Relaxed surfaces of ScMg3Al5C6 (Cm)

Miller indices refer to the conventional cell with roughly a = 5.9 Å, b = 10.3 Å, c = 5.8 Å, beta = 90.0°. A slab's termination, or an adsorbate's site, needn't be the most stable one. Unless it was free, the lattice is the bulk crystal's, which may come from another functional.

A (001) slab (10 Al, 12 C, 6 Mg and 2 Sc atoms), relaxed in r2SCAN with the first 12 atoms held:
30
Lattice="5.9031 0 0 2.9099 5.1361 0 0 0 24.7692" pbc="T T F"
C 3.937 3.374 10.956
C 0.999 1.651 11.053
C 6.884 5.08 11.053
Al 4.932 1.666 11.529
Al 1.981 3.376 11.535
Al 4.899 5.076 11.535
Al 1.023 1.681 13.234
Al 6.846 5.075 13.234
Mg 3.968 3.32 13.276
C 2.018 0.037 13.743
C 5.014 1.526 13.744
C 7.786 3.398 13.743
Mg 3.946 3.358 7.226
Al 0.995 1.741 7.514
Al 6.808 5.129 7.514
C 1.987 0.08 8.002
C 4.98 1.584 7.998
C 7.764 3.447 8.002
Sc 2.968 5.036 9.348
Mg 2.992 1.742 9.431
Mg 5.823 3.392 9.431
Sc 2.942 5.081 15.144
Mg 2.969 1.617 15.249
Mg 5.943 3.35 15.249
C 1.023 1.599 16.875
C 3.962 3.331 16.861
C 6.917 5.035 16.875
Al 4.955 1.626 17.277
Al 1.995 3.317 17.275
Al 4.943 5.035 17.275

A (010) slab (15 Al, 18 C, 9 Mg and 3 Sc atoms), relaxed in r2SCAN:
45
Lattice="5.7838 0 0 0.0459 5.9444 0 0 0 28.6255" pbc="T T F"
C 4.118 0.903 7.491
Al 3.568 4.982 7.49
Al 2.131 0.967 7.62
C 1.571 4.994 7.648
Mg 0.06 3.108 7.727
Sc 5.647 0.021 8.959
C 4.289 4.087 9.126
C 1.464 2.03 9.208
Mg 3.795 2.051 9.238
Al 2.069 3.993 9.285
Al 2.067 0.95 10.891
Al 3.844 4.939 10.924
C 4.27 0.906 10.965
Mg 0.058 2.923 10.976
C 1.662 4.945 10.968
C 4.338 3.857 12.528
Al 3.789 1.933 12.576
C 1.611 1.972 12.617
Al 2.137 3.948 12.635
Mg 0.094 5.903 12.574
Al 2.091 0.945 14.313
C 4.29 1.116 14.313
Sc 5.783 2.92 14.313
C 1.558 4.924 14.313
Mg 3.896 4.98 14.313
Al 3.789 1.933 16.05
C 1.611 1.972 16.009
Al 2.137 3.948 15.99
C 4.338 3.857 16.098
Mg 0.094 5.903 16.051
Mg 0.058 2.923 17.65
Al 2.067 0.95 17.734
C 4.27 0.906 17.661
C 1.662 4.945 17.657
Al 3.844 4.939 17.702
Al 2.069 3.993 19.34
C 1.464 2.03 19.418
Mg 3.795 2.051 19.387
C 4.289 4.087 19.5
Sc 5.647 0.021 19.667
Mg 0.06 3.108 20.899
Al 2.131 0.967 21.006
C 1.571 4.994 20.977
C 4.118 0.903 21.134
Al 3.568 4.982 21.136

A (201) slab (20 Al, 24 C, 12 Mg and 4 Sc atoms), relaxed in r2SCAN with the first 26 atoms held:
60
Lattice="8.2483 0 0 -1.941 8.0166 0 0 0 24.5881" pbc="T T F"
C -0.157 6.613 10.73
C 3.825 1.324 10.783
C 5.92 3.988 10.783
Sc 6.368 1.479 10.895
Mg 0.165 4.185 10.935
Mg 2.278 6.871 10.935
C 0.545 1.814 11.048
C 4.672 7.06 11.048
C 2.687 4.376 11.247
Al 2.268 2.503 11.755
Al 4.408 5.223 11.755
Mg -1.762 7.876 11.834
Al 4.192 1.043 12.764
Al 6.28 3.697 12.764
Al 0.142 6.377 12.754
C 5.992 1.775 13.382
C -0.215 4.503 13.435
C 1.881 7.166 13.435
Sc 2.329 4.657 13.547
Mg 0.18 2.033 13.587
Mg 4.374 7.364 13.587
C 2.574 2.222 13.7
C 4.753 4.992 13.7
C -1.353 7.554 13.899
Al 2.31 0.384 14.407
Al 6.477 5.681 14.407
Al 2.076 2.745 7.617
Al 4.128 5.353 7.617
Al 8.182 0.052 7.681
C 1.691 0.842 8.107
C 3.881 3.436 8.078
C 5.887 6.175 8.107
Mg 4.316 0.986 8.235
Mg 6.365 3.59 8.235
C 0.493 3.905 8.327
Sc 0.302 6.252 8.276
C 2.628 6.618 8.327
C 6.735 1.191 8.544
Al 0.181 2.1 9.109
Al 4.308 7.347 9.109
Mg 2.265 4.707 9.225
Al 2.077 0.537 10.099
Al 4.182 3.199 10.115
Al 6.274 5.871 10.099
Mg 4.382 3.042 14.538
Al 6.341 1.501 15.387
Al 0.19 4.225 15.396
Al 2.245 6.838 15.396
C 1.978 4.933 15.91
C -0.21 2.344 16.031
C 3.98 7.669 16.031
Sc -1.729 7.85 16.176
Mg 2.172 2.593 16.256
Mg 4.298 5.295 16.256
C 2.664 0.105 16.392
C 6.832 5.402 16.392
C 4.835 2.686 16.585
Al 4.427 0.836 16.885
Al 6.537 3.517 16.885
Mg 0.482 6.11 17.198

A (13-1) slab (20 Al, 24 C, 12 Mg and 4 Sc atoms), relaxed in r2SCAN with the first 30 atoms held:
60
Lattice="8.2483 0 0 1.9296 8.0993 0 0 0 24.4622" pbc="T T F"
Al 6.1 2.695 10.075
Al 4.002 5.403 10.085
Al 10.149 8.091 10.092
C 7.853 1.885 10.74
C 5.74 4.586 10.731
C 3.702 7.347 10.696
Sc 2.148 1.746 10.871
Mg 8.233 4.4 10.897
Mg 6.138 7.098 10.91
C 2.506 4.058 11.026
C 8.532 6.951 11.075
C 4.573 1.533 11.172
Al 6.297 0.709 11.716
Mg 2.097 6.026 11.729
Al 4.228 3.4 11.762
Al 8.21 2.203 12.709
Al 6.11 4.89 12.717
Al 3.99 7.593 12.7
C 7.911 4.146 13.32
C 1.7 1.386 13.356
C 5.743 6.783 13.365
Mg 4.194 1.2 13.522
Mg 2.098 3.897 13.535
Sc 8.286 6.645 13.496
C 6.715 0.858 13.651
C 4.492 3.751 13.7
C 2.463 6.432 13.796
Al 4.187 5.608 14.341
Al 0.188 0.2 14.387
Mg 6.306 2.825 14.354
Al 6.114 0.478 7.605
Al 3.974 3.132 7.648
Al 1.892 5.897 7.658
C 5.811 2.422 8.042
C 3.635 5.05 8.096
C 9.783 7.775 8.106
Mg 8.314 2.292 8.254
Sc 6.249 5.007 8.252
C 6.573 7.26 8.291
Mg 4.074 7.738 8.269
C 2.422 2.039 8.424
C 8.629 4.745 8.476
Mg 4.2 1.078 9.125
Al 2.068 3.87 9.1
Al 8.242 6.597 9.151
Al 2.101 1.652 15.334
Al 8.266 4.415 15.3
Al 6.07 7.173 15.326
C 3.91 0.998 15.882
C 1.732 3.556 15.943
C 7.82 6.295 15.876
Mg 6.247 0.595 16.143
Sc 4.126 3.345 16.097
Mg 2.058 6.084 16.121
C 0.506 0.555 16.329
C 4.614 5.836 16.31
C 6.736 3.266 16.447
Al 8.44 2.413 16.799
Al 6.376 5.136 16.781
Mg 4.252 7.821 17.114
